Relaxed surfaces of PdSnTe (P213)

Miller indices refer to the conventional cell with roughly a = 6.6 Å. A slab's termination, or an adsorbate's site, needn't be the most stable one. Unless it was free, the lattice is the bulk crystal's, which may come from another functional.

A (100) slab with C added as an adsorbate (1 C, 8 Pd, 8 Sn and 8 Te atoms), relaxed in RPBE with the first 12 atoms held:
25
Lattice="6.6787 0 0 0 6.6787 0 0 0 26.0454" pbc="T T F"
Te 2.334 2.272 5.927
Sn 1.018 5.472 6.337
Pd 6.621 3.146 6.944
Pd 3.294 6.628 6.947
Te 5.778 0.728 7.511
Sn 4.117 4.062 7.533
Sn 2.451 1.096 9.315
Te 0.919 4.384 9.284
Pd 6.664 0.156 10.102
Pd 3.374 3.502 10.129
Sn 5.829 2.622 10.948
Te 4.192 5.987 10.933
Te 2.476 2.683 12.637
Sn 0.828 5.998 12.614
Pd 3.284 0.192 13.422
Pd 6.669 3.515 13.434
Sn 4.227 4.479 14.245
Te 5.754 1.077 14.298
Sn 2.53 0.598 16.044
Te 0.706 4.154 16.024
Pd 3.218 3.512 16.623
Pd 6.584 6.614 16.639
C 3.622 5.488 16.961
Sn 5.447 2.25 17.328
Te 4.827 5.842 18.617

A (100) slab with C added as an adsorbate (1 C, 8 Pd, 8 Sn and 8 Te atoms), relaxed in RPBE with the first 12 atoms held:
25
Lattice="6.6787 0 0 0 6.6787 0 0 0 26.0454" pbc="T T F"
Te 2.334 2.272 5.927
Sn 1.018 5.472 6.337
Pd 6.621 3.146 6.944
Pd 3.294 6.628 6.947
Te 5.778 0.728 7.511
Sn 4.117 4.062 7.533
Sn 2.451 1.096 9.315
Te 0.919 4.384 9.284
Pd 6.664 0.156 10.102
Pd 3.374 3.502 10.129
Sn 5.829 2.622 10.948
Te 4.192 5.987 10.933
Te 2.447 2.599 12.594
Sn 0.846 6.002 12.594
Pd 6.667 3.515 13.421
Pd 3.351 0.152 13.475
Sn 4.177 4.357 14.184
Te 5.821 1.057 14.293
Te 0.784 4.336 15.941
Sn 2.577 0.73 16.075
Pd 3.22 3.444 16.584
Pd 6.596 0.09 16.727
Sn 5.956 2.475 17.648
C 4.325 3.763 18.191
Te 4.477 5.857 18.274

A (100) slab (8 Pd, 8 Sn and 8 Te atoms), relaxed in RPBE with the first 12 atoms held:
24
Lattice="6.6787 0 0 0 6.6787 0 0 0 26.0454" pbc="T T F"
Te 2.334 2.272 5.927
Sn 1.018 5.472 6.337
Pd 6.621 3.146 6.944
Pd 3.294 6.628 6.947
Te 5.778 0.728 7.511
Sn 4.117 4.062 7.533
Sn 2.451 1.096 9.315
Te 0.919 4.384 9.284
Pd 6.664 0.156 10.102
Pd 3.374 3.502 10.129
Sn 5.829 2.622 10.948
Te 4.192 5.987 10.933
Te 2.482 2.641 12.614
Sn 0.847 5.954 12.596
Pd 3.299 0.156 13.415
Pd 0.009 3.489 13.448
Sn 4.222 4.428 14.234
Te 5.748 1.038 14.254
Sn 2.539 0.708 16.008
Te 0.885 4.055 16.051
Pd 3.366 3.274 16.597
Pd 0.042 6.472 16.605
Sn 5.638 2.113 17.19
Te 4.329 5.596 17.613

A (100) slab with CH3 added as an adsorbate (1 C, 3 H, 8 Pd, 8 Sn and 8 Te atoms), relaxed in RPBE with the first 12 atoms held:
28
Lattice="6.6787 0 0 0 6.6787 0 0 0 26.0454" pbc="T T F"
Te 2.334 2.272 5.927
Sn 1.018 5.472 6.337
Pd 6.621 3.146 6.944
Pd 3.294 6.628 6.947
Te 5.778 0.728 7.511
Sn 4.117 4.062 7.533
Sn 2.451 1.096 9.315
Te 0.919 4.384 9.284
Pd 6.664 0.156 10.102
Pd 3.374 3.502 10.129
Sn 5.829 2.622 10.948
Te 4.192 5.987 10.933
Te 2.463 2.613 12.594
Sn 0.841 5.937 12.584
Pd 3.314 0.142 13.418
Pd 6.678 3.472 13.478
Te 5.798 1.011 14.211
Sn 4.188 4.389 14.231
Sn 2.496 0.735 15.967
Te 0.821 4.086 16.075
Pd 6.583 6.572 16.521
Pd 3.314 3.286 16.629
Sn 5.608 2.254 17.441
Te 4.232 5.652 17.642
C 6.228 2.332 19.57
H 0.53 1.855 19.682
H 6.277 3.384 19.878
H 5.479 1.795 20.164

A (100) slab with CH3 added as an adsorbate (1 C, 3 H, 8 Pd, 8 Sn and 8 Te atoms), relaxed in RPBE with the first 12 atoms held:
28
Lattice="6.6787 0 0 0 6.6787 0 0 0 26.0454" pbc="T T F"
Te 2.334 2.272 5.927
Sn 1.018 5.472 6.337
Pd 6.621 3.146 6.944
Pd 3.294 6.628 6.947
Te 5.778 0.728 7.511
Sn 4.117 4.062 7.533
Sn 2.451 1.096 9.315
Te 0.919 4.384 9.284
Pd 6.664 0.156 10.102
Pd 3.374 3.502 10.129
Sn 5.829 2.622 10.948
Te 4.192 5.987 10.933
Te 2.463 2.602 12.588
Sn 0.896 5.911 12.564
Pd 3.326 0.146 13.439
Pd 0.007 3.463 13.459
Sn 4.212 4.395 14.166
Te 5.817 0.935 14.296
Sn 2.585 0.844 16.011
Te 0.923 4.258 15.975
Pd 3.351 3.422 16.611
Pd 0.109 0.011 16.858
Sn 5.687 2.358 17.04
Te 4.283 5.729 17.646
C 0.847 6.673 18.882
H 1.334 5.701 19.007
H 1.562 0.804 19.066
H 6.666 0.086 19.554
